Relaxed structures from a DFT study of the 180° domain wall on (11-20) in R3c LiNb0.750Ta0.250O3

They can include metastable forms and reference structures, such as a clean host or a free molecule. Learned potentials proposed many of the starting structures, and made any amorphous part.

The alloy with the wall at one place (44 Li, 33 Nb, 132 O and 11 Ta atoms), relaxed in r2SCAN+rVV10:
220
Lattice="9.2122 2.9537 -0.0009 -9.2122 5.9075 0.0022 4.6012 1.4807 28.1147" pbc="T T T"
O -1.555 2.256 0.292
O 3.049 4.902 0.342
O -6.172 5.224 0.3
O -1.555 7.844 0.345
O 3.141 2.053 0.63
O -1.459 4.996 0.63
Nb 4.101 3.554 1.248
Nb -2.798 3.544 1.306
Li 0.187 3.574 1.308
Li 7.061 3.588 1.306
Nb -7.402 6.479 1.285
Li -4.427 6.525 1.324
Ta -0.482 6.497 1.26
Li 2.48 6.542 1.299
O 5.466 4.989 1.946
O 0.847 7.941 1.948
O 5.441 2.272 2.204
O 0.838 5.234 2.211
O 0.865 1.933 2.27
O -3.739 4.889 2.257
O -1.426 3.397 2.824
O -6.034 6.348 2.827
O 3.178 3.759 2.926
O -1.426 6.712 2.935
O 7.77 3.508 3.172
O 3.166 6.462 3.169
Ta -0.496 2.047 3.82
Nb 6.381 2.05 3.824
Li 2.526 2.078 3.816
Nb -5.13 5 3.845
Li -2.119 5.043 3.82
Nb 1.786 5.003 3.846
Li 4.778 4.996 3.842
Li 0.143 7.945 3.839
O 0.871 3.491 4.498
O -3.729 6.448 4.499
O 0.862 0.779 4.736
O -3.734 3.737 4.736
O 5.501 3.391 4.832
O 0.893 6.346 4.838
O 3.189 4.875 5.401
O -1.41 7.835 5.41
O -1.428 2.276 5.474
O -6.034 5.213 5.479
O 3.181 2.016 5.724
O -1.43 4.976 5.733
Nb 1.768 0.592 6.393
Ta -2.806 3.527 6.384
Li 0.181 3.542 6.401
Nb 4.083 3.533 6.397
Li 7.061 3.544 6.372
Li -4.42 6.499 6.394
Nb -0.531 6.5 6.388
Li 2.473 6.49 6.389
O 5.487 4.972 7.05
O 0.886 7.931 7.056
O 5.488 2.255 7.298
O 0.884 5.209 7.298
O 0.882 1.924 7.378
O -3.721 4.87 7.386
O -1.422 3.39 7.952
O 3.181 3.728 8.037
O -6.029 6.353 7.954
O -1.426 6.689 8.041
O 7.788 3.493 8.284
O 3.191 6.453 8.286
Li 2.466 2.067 8.942
Nb -5.121 5.019 8.926
Nb 1.768 5.02 8.949
Nb -0.531 2.055 8.964
Ta 6.4 2.064 8.95
Li -2.141 5.01 8.952
Li 4.779 5.018 8.95
Li 0.194 7.98 8.96
O 0.872 3.5 9.61
O -3.728 6.451 9.61
O 5.491 3.404 9.938
O 10.093 3.749 9.858
O 0.89 6.362 9.929
O 5.492 6.694 9.869
O 3.194 4.875 10.5
O -1.42 7.829 10.494
O 7.778 5.202 10.601
O 3.17 8.169 10.595
O 3.167 2.018 10.839
O -1.419 4.972 10.836
Nb 4.08 3.531 11.493
Li 7.058 3.513 11.513
Li 0.184 3.568 11.508
Li -4.386 6.517 11.506
Nb -0.534 6.487 11.51
Li 2.456 6.468 11.492
Nb 6.385 6.483 11.517
Ta 1.818 9.418 11.502
O 5.465 4.992 12.173
O 0.859 7.936 12.161
O 5.479 2.284 12.41
O 0.876 5.233 12.406
O 0.873 1.917 12.51
O -3.734 4.887 12.508
O -1.434 3.416 13.069
O 3.147 3.761 13.125
O -6.049 6.366 13.069
O -1.467 6.708 13.125
O 7.756 3.511 13.388
O 3.153 6.47 13.383
Li 2.529 2.104 14.016
Ta 8.748 5.005 14.014
Li -2.108 5.058 14.017
Li 4.745 5.056 14.042
Li 0.134 8.007 14.034
Nb 4.118 7.954 14.043
Nb 6.388 2.097 14.096
Nb 1.788 5.036 14.079
O 0.839 3.524 14.705
O -3.771 6.486 14.705
O 5.334 3.418 15.012
O 9.949 3.743 15.041
O 0.74 6.37 14.997
O 5.336 6.701 15.037
O 3.07 4.861 15.633
O -1.538 7.812 15.63
O 7.683 5.187 15.664
O 3.06 8.136 15.675
O 2.974 2.122 15.969
O -1.648 5.073 15.965
Li 8.26 3.542 16.631
Li -3.291 6.497 16.647
Li 3.675 6.502 16.635
Nb 6.634 6.504 16.582
Nb -0.315 6.551 16.642
Nb 2.01 9.474 16.59
Li 1.281 3.555 16.663
Ta 4.262 3.605 16.651
O 5.256 5.097 17.284
O 0.65 8.044 17.288
O 9.878 4.85 17.544
O 5.267 7.805 17.545
O 5.245 2.238 17.608
O 0.627 5.188 17.594
O 2.926 3.733 18.16
O -1.677 6.681 18.16
O 7.534 6.323 18.265
O 2.927 9.274 18.267
O 7.552 3.621 18.506
O 2.941 6.574 18.506
Li 3.579 2.087 19.165
Ta 6.598 2.129 19.15
Li -0.99 5.043 19.154
Nb 2.001 5.104 19.184
Li 5.954 5.097 19.164
Nb 8.943 5.065 19.169
Li 1.337 8.036 19.18
Nb 4.342 8.028 19.162
O 0.625 3.624 19.834
O -3.973 6.589 19.837
O 5.243 3.394 20.072
O 0.626 6.34 20.074
O 9.828 3.729 20.175
O 5.216 6.687 20.177
O 7.523 5.196 20.748
O 2.922 8.153 20.745
O 2.931 4.861 20.803
O -1.672 7.808 20.8
O 2.926 2.146 21.061
O -1.675 5.099 21.06
Li 1.326 3.585 21.73
Nb 4.332 3.585 21.728
Li 8.248 3.581 21.724
Li -3.28 6.535 21.733
Li 3.65 6.539 21.714
Nb 6.643 6.534 21.725
Ta -0.316 6.558 21.739
Nb 2.034 9.484 21.729
O 5.221 5.1 22.391
O 0.624 8.063 22.389
O 9.835 4.872 22.642
O 5.224 7.821 22.643
O 5.228 2.243 22.708
O 0.615 5.205 22.712
O 2.914 3.727 23.27
O -1.688 6.691 23.265
O 7.525 6.352 23.384
O 2.929 9.307 23.388
O 7.535 3.638 23.616
O 2.93 6.585 23.612
Li 3.619 2.13 24.274
Ta 6.606 2.139 24.291
Li 5.926 5.047 24.295
Li -0.971 5.083 24.277
Nb 2.016 5.079 24.253
Nb 8.936 5.07 24.281
Li 1.311 8.008 24.291
Nb 4.327 8.031 24.282
O 0.632 3.62 24.943
O -3.955 6.572 24.941
O 5.241 3.357 25.177
O 0.634 6.327 25.189
O 9.839 3.731 25.292
O 5.226 6.684 25.286
O 2.969 4.838 25.893
O 7.538 5.195 25.859
O -1.638 7.801 25.903
O 2.931 8.147 25.855
O 12.17 5.088 26.165
O 7.552 8.046 26.167
Li 1.313 3.544 26.815
Li 8.225 3.549 26.794
Li -3.248 6.495 26.824
Li 3.611 6.506 26.796
Nb 6.6 6.544 26.819
Nb 2.003 9.497 26.836
Ta 4.272 3.584 26.864
Nb -0.293 6.531 26.854
O 5.261 5.083 27.477
O 0.654 8.034 27.489
O 5.359 2.244 27.775
O 9.97 4.863 27.816
O 0.754 5.188 27.774
O 5.361 7.823 27.82

The alloy with the wall at one place (44 Li, 33 Nb, 132 O and 11 Ta atoms), relaxed in r2SCAN+rVV10:
220
Lattice="9.2122 2.9537 -0.0007 -9.2122 5.9075 0.0017 4.6021 1.4795 28.1132" pbc="T T T"
O -1.565 2.256 0.297
O 3.045 4.88 0.348
O -6.178 5.212 0.294
O -1.569 7.852 0.34
O 3.138 2.038 0.635
O -1.47 4.999 0.629
Nb -0.509 6.503 1.243
Nb 1.794 0.581 1.285
Nb -2.823 3.541 1.286
Ta 4.129 3.529 1.268
Li 0.176 3.57 1.316
Li 7.075 3.588 1.299
Li -4.437 6.524 1.325
Li 2.456 6.539 1.302
O 5.446 4.986 1.947
O 0.846 7.94 1.948
O 5.432 2.283 2.215
O 0.824 5.229 2.218
O 0.86 1.93 2.26
O -3.746 4.885 2.253
O -1.437 3.392 2.822
O -6.044 6.346 2.827
O 3.16 3.759 2.936
O -1.447 6.713 2.925
O 7.755 3.501 3.171
O 3.153 6.463 3.173
Nb -0.538 2.05 3.83
Li 2.48 2.075 3.817
Nb -5.145 5.007 3.839
Li -2.131 5.024 3.826
Nb 1.777 4.984 3.828
Li 0.178 7.945 3.828
Li 4.761 4.991 3.852
Ta -2.807 7.948 3.858
O 0.865 3.49 4.504
O -3.744 6.44 4.497
O 0.867 0.77 4.731
O -3.737 3.726 4.727
O 5.487 3.39 4.845
O 0.875 6.343 4.85
O 3.18 4.88 5.41
O -1.434 7.824 5.398
O -1.431 2.254 5.47
O -6.046 5.206 5.477
O 3.168 2.017 5.72
O -1.429 4.97 5.727
Nb 1.756 0.591 6.389
Nb -2.849 3.546 6.387
Li 0.143 3.538 6.4
Nb 4.068 3.53 6.385
Li 7.045 3.544 6.378
Li -4.453 6.501 6.392
Ta -0.497 6.477 6.378
Li 2.484 6.485 6.387
O 5.479 4.98 7.053
O 0.855 7.932 7.055
O 5.468 2.26 7.308
O 0.859 5.224 7.315
O 0.872 1.927 7.37
O -3.732 4.883 7.366
O -1.422 3.393 7.941
O -6.037 6.346 7.937
O 3.164 3.73 8.039
O -1.444 6.692 8.041
O 7.762 3.493 8.278
O 3.171 6.45 8.276
Li 2.455 2.039 8.941
Nb -0.548 2.051 8.945
Nb -5.149 5.008 8.945
Li -2.157 4.989 8.942
Li 4.784 5.036 8.943
Ta -2.799 7.93 8.932
Nb 1.78 4.997 8.971
Li 0.203 7.982 8.967
O 0.848 3.505 9.61
O -3.754 6.453 9.607
O 10.073 3.753 9.847
O 5.475 6.709 9.849
O 5.473 3.389 9.952
O 0.866 6.349 9.958
O 3.161 4.889 10.51
O -1.447 7.842 10.512
O 7.738 5.226 10.57
O 3.13 8.18 10.57
O 3.14 2.028 10.825
O -1.459 4.987 10.832
Ta 4.141 3.518 11.451
Li 0.126 3.585 11.483
Li 7.118 3.571 11.463
Nb 10.995 3.561 11.522
Li -4.47 6.526 11.471
Nb -0.519 6.486 11.5
Li 2.47 6.527 11.451
Nb 6.382 6.509 11.528
O 5.43 4.998 12.149
O 0.829 7.958 12.144
O 0.729 1.941 12.439
O -3.88 4.89 12.443
O 5.328 2.26 12.477
O 0.728 5.22 12.486
O -1.548 3.377 13.071
O 3.065 3.707 13.102
O -6.155 6.329 13.078
O -1.559 6.663 13.121
O 7.557 3.593 13.411
O 2.96 6.55 13.407
Nb 2.016 5.025 14.008
Li 3.651 2.065 14.067
Li -0.96 5.014 14.079
Li 5.896 5.022 14.109
Nb 8.893 5.07 14.08
Nb -2.628 8.015 14.054
Li 1.279 7.975 14.091
Ta 4.272 8.021 14.077
O 0.643 3.61 14.727
O -3.966 6.561 14.731
O 5.255 3.362 14.994
O 9.833 3.709 15.039
O 0.658 6.32 14.989
O 5.232 6.663 15.043
O 7.528 5.199 15.607
O 2.924 8.149 15.603
O 2.926 4.836 15.702
O -1.679 7.792 15.71
O 2.937 2.136 15.946
O -1.668 5.086 15.951
Li 1.318 3.61 16.611
Ta 4.29 3.598 16.634
Li 8.212 3.562 16.598
Nb -0.277 6.549 16.601
Li 3.615 6.515 16.615
Li -3.282 6.558 16.618
Nb 6.61 6.551 16.605
Nb 2.016 9.502 16.613
O 5.222 5.106 17.278
O 0.616 8.059 17.278
O 9.832 4.871 17.51
O 5.222 7.822 17.518
O 5.207 2.248 17.62
O 0.606 5.2 17.619
O 2.91 3.724 18.172
O -1.697 6.663 18.18
O 2.909 9.295 18.248
O 7.519 6.33 18.255
O 7.532 3.622 18.5
O 2.912 6.583 18.507
Li 3.631 2.102 19.17
Li -1.002 5.056 19.158
Ta 1.989 5.072 19.169
Li 5.931 5.059 19.157
Nb 8.932 5.058 19.159
Nb -2.582 8.007 19.151
Li 1.333 8.008 19.17
Nb 4.327 8.005 19.178
O 0.616 3.622 19.826
O -4.001 6.576 19.831
O 5.222 3.398 20.077
O 0.611 6.332 20.08
O 9.829 3.727 20.16
O 5.219 6.67 20.158
O 7.523 5.195 20.734
O 2.912 8.153 20.729
O 2.912 4.862 20.815
O -1.694 7.819 20.806
O 2.917 2.148 21.064
O -1.697 5.095 21.055
Li 1.343 3.582 21.732
Nb 4.32 3.591 21.709
Li 8.206 3.575 21.721
Li -3.281 6.538 21.722
Nb -0.298 6.537 21.743
Li 3.619 6.531 21.715
Nb 6.637 6.528 21.724
Ta 2.007 9.49 21.726
O 5.216 5.104 22.389
O 0.621 8.058 22.38
O 9.832 4.854 22.633
O 5.219 7.814 22.634
O 5.215 2.246 22.714
O 0.602 5.195 22.708
O 2.897 3.726 23.281
O -1.702 6.686 23.267
O 7.53 6.348 23.378
O 2.922 9.293 23.378
O 7.528 3.633 23.61
O 2.916 6.58 23.614
Li 3.612 2.12 24.26
Ta 6.59 2.131 24.274
Li 5.905 5.047 24.296
Li -0.981 5.087 24.281
Nb 2.018 5.071 24.274
Nb 8.92 5.065 24.281
Li 1.316 7.989 24.293
Nb 4.326 8.024 24.275
O 0.626 3.607 24.941
O -3.967 6.569 24.94
O 5.232 3.359 25.181
O 0.616 6.312 25.184
O 9.831 3.722 25.284
O 5.22 6.684 25.287
O 2.963 4.841 25.905
O 7.533 5.185 25.851
O -1.648 7.796 25.898
O 2.925 8.144 25.855
O 12.156 5.09 26.162
O 7.542 8.033 26.168
Li 1.302 3.534 26.814
Li 8.197 3.545 26.799
Li -3.261 6.482 26.818
Li 3.634 6.507 26.789
Nb 6.609 6.53 26.838
Nb 1.989 9.493 26.816
Ta 4.273 3.573 26.864
Nb -0.321 6.541 26.851
O 5.253 5.077 27.479
O 0.652 8.029 27.485
O 5.348 2.229 27.766
O 9.956 4.86 27.813
O 0.745 5.181 27.77
O 5.352 7.811 27.821

The alloy with the wall at one place (44 Li, 33 Nb, 132 O and 11 Ta atoms), relaxed in r2SCAN+rVV10:
220
Lattice="9.2122 2.9537 0 -9.2122 5.9075 0 4.599 1.4826 28.1136" pbc="T T T"
O -1.566 2.258 0.298
O 3.047 4.88 0.345
O -6.179 5.214 0.296
O -1.567 7.85 0.337
O 3.136 2.037 0.634
O -1.47 4.998 0.629
Nb -0.506 6.498 1.245
Nb 1.793 0.58 1.279
Nb -2.825 3.54 1.282
Ta 4.131 3.526 1.268
Li 0.181 3.571 1.315
Li 7.075 3.586 1.297
Li -4.432 6.525 1.323
Li 2.457 6.536 1.301
O 5.443 4.988 1.947
O 0.844 7.944 1.948
O 5.435 2.284 2.21
O 0.827 5.231 2.215
O 0.858 1.929 2.266
O -3.748 4.884 2.258
O -1.44 3.393 2.827
O -6.048 6.349 2.83
O 3.154 3.758 2.929
O -1.453 6.711 2.918
O 7.757 3.506 3.168
O 3.155 6.47 3.17
Nb -0.535 2.052 3.826
Li 2.473 2.076 3.814
Nb -5.147 5.012 3.836
Li -2.138 5.026 3.822
Nb 1.781 4.985 3.833
Li 0.173 7.95 3.832
Li 4.752 4.995 3.852
Ta -2.804 7.949 3.858
O 0.86 3.494 4.506
O -3.749 6.445 4.497
O 0.863 0.779 4.742
O -3.742 3.732 4.734
O 5.487 3.399 4.832
O 0.877 6.352 4.839
O 3.187 4.879 5.39
O -1.429 7.826 5.379
O -1.436 2.257 5.479
O -6.051 5.207 5.485
O 3.158 2.016 5.714
O -1.441 4.969 5.718
Nb 1.765 0.575 6.392
Nb -2.837 3.527 6.378
Li 0.166 3.547 6.404
Nb 4.074 3.515 6.377
Li 7.046 3.524 6.375
Li -4.432 6.513 6.394
Ta -0.497 6.465 6.374
Li 2.477 6.465 6.378
O 5.466 4.991 7.051
O 0.839 7.941 7.052
O 5.46 2.279 7.292
O 0.848 5.237 7.3
O 0.863 1.918 7.395
O -3.742 4.875 7.385
O -1.441 3.41 7.959
O 3.132 3.759 8.006
O -6.054 6.361 7.955
O -1.477 6.715 8.007
O 7.745 3.512 8.274
O 3.143 6.469 8.268
Nb -0.521 2.061 8.935
Li 2.481 2.097 8.891
Nb -5.104 5.006 8.921
Li -2.123 5.05 8.901
Li 4.758 5.051 8.915
Li 0.158 8.01 8.933
Nb 1.795 5.027 8.982
Ta -2.792 7.963 8.951
O 0.836 3.521 9.589
O -3.773 6.469 9.59
O 5.348 3.401 9.88
O 9.948 3.738 9.926
O 0.737 6.366 9.889
O 5.335 6.69 9.918
O 3.065 4.853 10.515
O -1.541 7.809 10.516
O 7.662 5.176 10.562
O 3.055 8.129 10.56
O 2.963 2.12 10.849
O -1.646 5.064 10.851
Li 1.289 3.544 11.543
Li 8.244 3.534 11.523
Nb -2.618 3.578 11.484
Ta 4.3 3.577 11.499
Nb -7.212 6.518 11.459
Li -3.314 6.498 11.544
Nb -0.322 6.549 11.531
Li 3.664 6.486 11.512
O 5.249 5.08 12.168
O 0.643 8.039 12.175
O 0.66 1.888 12.431
O -3.951 4.838 12.429
O 5.233 2.224 12.483
O 0.627 5.183 12.484
O 2.93 3.721 13.035
O -1.684 6.676 13.049
O -6.284 6.308 13.148
O -1.68 3.359 13.15
O 7.543 3.608 13.392
O 2.943 6.563 13.389
Li 3.628 2.085 14.038
Li -1.005 5.037 14.042
Nb 2.02 5.064 14.038
Nb 6.608 2.127 14.059
Li 5.926 5.076 14.058
Nb 8.934 5.069 14.054
Li 1.316 8.039 14.056
Ta 4.304 8.026 14.059
O 0.623 3.626 14.719
O -3.987 6.577 14.721
O 5.225 3.384 14.96
O 0.628 6.344 14.952
O 9.815 3.724 15.059
O 5.212 6.679 15.06
O 7.522 5.19 15.627
O 2.916 8.142 15.618
O 2.921 4.851 15.687
O -1.686 7.807 15.696
O 2.923 2.146 15.945
O -1.681 5.095 15.947
Li 1.313 3.581 16.607
Ta 4.302 3.582 16.623
Li 8.235 3.573 16.596
Li -3.287 6.533 16.61
Nb -0.276 6.535 16.598
Li 3.647 6.53 16.62
Nb 6.625 6.528 16.599
Nb 2.027 9.485 16.609
O 5.215 5.103 17.271
O 0.609 8.052 17.27
O 9.829 4.868 17.518
O 5.218 7.823 17.526
O 5.217 2.243 17.601
O 0.616 5.198 17.598
O 2.914 3.729 18.16
O -1.69 6.668 18.17
O 7.516 6.336 18.263
O 2.906 9.3 18.256
O 7.529 3.623 18.501
O 2.91 6.586 18.507
Li 3.624 2.103 19.171
Li -1.01 5.055 19.162
Ta 1.995 5.07 19.167
Li 5.926 5.061 19.153
Nb 8.932 5.059 19.157
Nb -2.578 8.006 19.15
Li 1.332 8.008 19.169
Nb 4.331 8.005 19.175
O 0.618 3.626 19.821
O -3.997 6.581 19.827
O 5.221 3.394 20.07
O 0.609 6.328 20.073
O 9.827 3.727 20.164
O 5.217 6.67 20.161
O 7.523 5.193 20.738
O 2.911 8.152 20.732
O 2.917 4.861 20.81
O -1.688 7.82 20.801
O 2.916 2.149 21.063
O -1.697 5.096 21.055
Li 1.344 3.577 21.728
Nb 4.323 3.587 21.707
Li 8.213 3.577 21.722
Li -3.281 6.532 21.719
Nb -0.294 6.534 21.741
Li 3.624 6.533 21.713
Nb 6.637 6.527 21.723
Ta 2.007 9.488 21.722
O 5.216 5.101 22.388
O 0.622 8.055 22.379
O 9.831 4.853 22.634
O 5.218 7.814 22.634
O 5.218 2.243 22.71
O 0.606 5.192 22.705
O 2.9 3.725 23.279
O -1.699 6.686 23.264
O 7.528 6.348 23.378
O 2.92 9.293 23.379
O 7.527 3.632 23.609
O 2.916 6.579 23.613
Li 3.61 2.117 24.26
Ta 6.591 2.129 24.27
Li 5.907 5.047 24.295
Li -0.983 5.084 24.28
Nb 2.019 5.069 24.271
Nb 8.92 5.064 24.28
Li 1.318 7.991 24.293
Nb 4.325 8.023 24.273
O 0.626 3.607 24.939
O -3.966 6.569 24.938
O 5.232 3.358 25.18
O 0.616 6.312 25.183
O 9.83 3.722 25.284
O 5.219 6.683 25.286
O 7.532 5.185 25.849
O 2.962 4.842 25.905
O -1.65 7.796 25.897
O 2.924 8.144 25.854
O 12.156 5.091 26.161
O 7.542 8.034 26.167
Li 1.298 3.534 26.81
Li 8.2 3.546 26.798
Li -3.264 6.481 26.814
Nb -0.322 6.543 26.846
Li 3.634 6.508 26.788
Nb 6.61 6.53 26.839
Nb 1.991 9.492 26.817
Ta 4.271 3.575 26.86
O 5.253 5.076 27.477
O 0.651 8.028 27.484
O 5.345 2.23 27.766
O 9.956 4.861 27.81
O 0.742 5.182 27.77
O 5.352 7.811 27.817

The alloy with the wall at one place (44 Li, 33 Nb, 132 O and 11 Ta atoms), relaxed in r2SCAN+rVV10:
220
Lattice="9.2122 2.9537 0 -9.2122 5.9075 0 4.599 1.4826 28.1136" pbc="T T T"
O -1.552 2.26 0.297
O 3.057 4.884 0.347
O -6.165 5.216 0.294
O -1.557 7.855 0.338
O 3.15 2.041 0.634
O -1.458 5.002 0.629
Nb -0.498 6.507 1.242
Nb 1.805 0.586 1.283
Nb -2.814 3.546 1.283
Ta 4.14 3.533 1.267
Li 0.188 3.576 1.314
Li 7.084 3.591 1.297
Li -4.426 6.529 1.323
Li 2.467 6.542 1.301
O 5.459 4.99 1.946
O 0.858 7.945 1.946
O 5.445 2.286 2.213
O 0.837 5.232 2.216
O 0.87 1.933 2.261
O -3.736 4.888 2.254
O -1.429 3.398 2.825
O -6.035 6.353 2.829
O 3.173 3.764 2.934
O -1.433 6.716 2.924
O 7.767 3.507 3.17
O 3.166 6.47 3.173
Nb -0.529 2.058 3.829
Li 2.493 2.084 3.817
Nb -5.135 5.014 3.839
Li -2.119 5.032 3.829
Nb 1.789 4.99 3.829
Li 0.186 7.946 3.827
Li 4.769 4.994 3.852
Ta -2.794 7.953 3.855
O 0.879 3.491 4.502
O -3.729 6.442 4.495
O 0.874 0.772 4.733
O -3.728 3.729 4.731
O 5.502 3.394 4.84
O 0.89 6.348 4.845
O 3.196 4.882 5.405
O -1.419 7.828 5.393
O -1.415 2.26 5.476
O -6.029 5.213 5.484
O 3.178 2.015 5.723
O -1.418 4.969 5.732
Nb 1.764 0.595 6.384
Nb -2.84 3.549 6.386
Li 0.162 3.541 6.394
Nb 4.082 3.532 6.385
Li 7.063 3.545 6.38
Li -4.43 6.504 6.387
Ta -0.487 6.481 6.382
Li 2.501 6.488 6.386
O 5.496 4.98 7.053
O 0.873 7.932 7.053
O 5.486 2.258 7.302
O 0.876 5.219 7.303
O 0.878 1.923 7.379
O -3.723 4.879 7.378
O -1.417 3.398 7.962
O 3.184 3.732 8.03
O -6.033 6.355 7.958
O -1.428 6.698 8.033
O 7.784 3.501 8.289
O 3.194 6.456 8.28
Nb -5.144 5.029 8.947
Li -2.138 5.02 8.941
Li 4.774 5.017 8.942
Ta -2.799 7.952 8.938
Nb -0.534 2.067 8.951
Li 2.474 2.065 8.952
Nb 1.784 5.018 8.967
Li 0.188 7.977 8.963
O 0.878 3.499 9.611
O -3.725 6.444 9.607
O 5.494 3.396 9.943
O 10.097 3.744 9.86
O 0.891 6.361 9.93
O 5.494 6.69 9.862
O 3.196 4.873 10.491
O -1.413 7.826 10.493
O 7.785 5.205 10.608
O 3.177 8.155 10.601
O 3.181 2.014 10.836
O -1.424 4.969 10.835
Ta 4.117 3.519 11.477
Li 7.089 3.509 11.499
Nb 10.997 3.531 11.511
Li 0.187 3.561 11.516
Li -4.423 6.515 11.5
Nb -0.531 6.478 11.511
Li 2.467 6.47 11.499
Nb 6.388 6.479 11.499
O 5.465 4.987 12.167
O 0.857 7.945 12.163
O 5.477 2.286 12.412
O 0.872 5.239 12.402
O 0.872 1.925 12.51
O -3.732 4.881 12.51
O -1.432 3.414 13.076
O 3.149 3.76 13.117
O -6.041 6.368 13.072
O -1.468 6.71 13.124
O 7.758 3.514 13.387
O 3.158 6.469 13.38
Li 2.504 2.099 14.003
Nb 8.714 5.008 14.04
Li -2.088 5.053 14.022
Li 4.753 5.054 14.045
Li 0.152 8.015 14.032
Ta 4.132 7.962 14.031
Nb 6.39 2.092 14.106
Nb 1.823 5.01 14.061
O 0.845 3.528 14.701
O -3.769 6.478 14.708
O 5.337 3.414 15.009
O 9.948 3.744 15.043
O 0.749 6.366 14.99
O 5.348 6.698 15.033
O 3.073 4.862 15.634
O -1.536 7.81 15.626
O 7.671 5.181 15.678
O 3.073 8.135 15.669
O 2.97 2.123 15.963
O -1.64 5.071 15.97
Li 1.289 3.546 16.646
Li 8.275 3.535 16.632
Nb -0.289 6.54 16.607
Li 3.655 6.499 16.647
Nb 6.609 6.519 16.593
Nb 2.022 9.467 16.579
Ta 4.266 3.596 16.659
Li -3.288 6.499 16.669
O 5.26 5.091 17.287
O 0.65 8.038 17.279
O 9.878 4.847 17.547
O 5.268 7.797 17.549
O 5.241 2.233 17.6
O 0.639 5.184 17.599
O 2.93 3.73 18.16
O -1.673 6.676 18.153
O 7.543 6.318 18.269
O 2.927 9.275 18.26
O 7.559 3.615 18.502
O 2.939 6.573 18.508
Nb -2.576 8.023 19.146
Li 3.619 2.081 19.169
Li -1.014 5.049 19.154
Ta 1.988 5.092 19.177
Li 5.951 5.083 19.166
Nb 8.944 5.072 19.162
Li 1.349 8.037 19.168
Nb 4.33 8.022 19.181
O 0.637 3.627 19.835
O -3.98 6.582 19.832
O 5.24 3.399 20.068
O 0.627 6.336 20.07
O 9.834 3.729 20.18
O 5.222 6.678 20.176
O 7.53 5.19 20.744
O 2.922 8.149 20.741
O 2.929 4.858 20.808
O -1.677 7.814 20.795
O 2.933 2.146 21.063
O -1.681 5.095 21.052
Li 1.36 3.582 21.734
Nb 4.333 3.591 21.707
Li 8.224 3.575 21.715
Li -3.266 6.539 21.72
Nb -0.289 6.539 21.747
Li 3.642 6.531 21.711
Nb 6.644 6.531 21.719
Ta 2.015 9.492 21.723
O 5.225 5.101 22.391
O 0.631 8.055 22.384
O 9.847 4.859 22.64
O 5.234 7.82 22.64
O 5.23 2.246 22.709
O 0.617 5.196 22.703
O 2.911 3.728 23.277
O -1.688 6.689 23.262
O 7.536 6.349 23.38
O 2.929 9.294 23.383
O 7.541 3.633 23.608
O 2.93 6.581 23.613
Li 3.619 2.121 24.259
Ta 6.6 2.136 24.273
Li -0.973 5.085 24.281
Nb 2.031 5.074 24.273
Li 5.915 5.055 24.296
Nb 8.928 5.072 24.279
Li 1.328 7.996 24.295
Nb 4.335 8.03 24.274
O 0.636 3.612 24.94
O -3.955 6.573 24.94
O 5.245 3.362 25.179
O 0.629 6.314 25.183
O 9.839 3.727 25.287
O 5.229 6.688 25.289
O 2.976 4.843 25.903
O 7.541 5.187 25.852
O -1.636 7.798 25.895
O 2.933 8.147 25.857
O 12.168 5.094 26.161
O 7.554 8.037 26.167
Li 1.313 3.538 26.811
Li 8.209 3.548 26.798
Li -3.249 6.485 26.816
Nb -0.31 6.545 26.849
Li 3.645 6.511 26.788
Nb 6.619 6.534 26.837
Nb 1.998 9.497 26.813
Ta 4.283 3.576 26.864
O 5.264 5.079 27.478
O 0.662 8.031 27.485
O 5.361 2.232 27.765
O 9.969 4.865 27.813
O 0.756 5.184 27.768
O 5.365 7.815 27.821
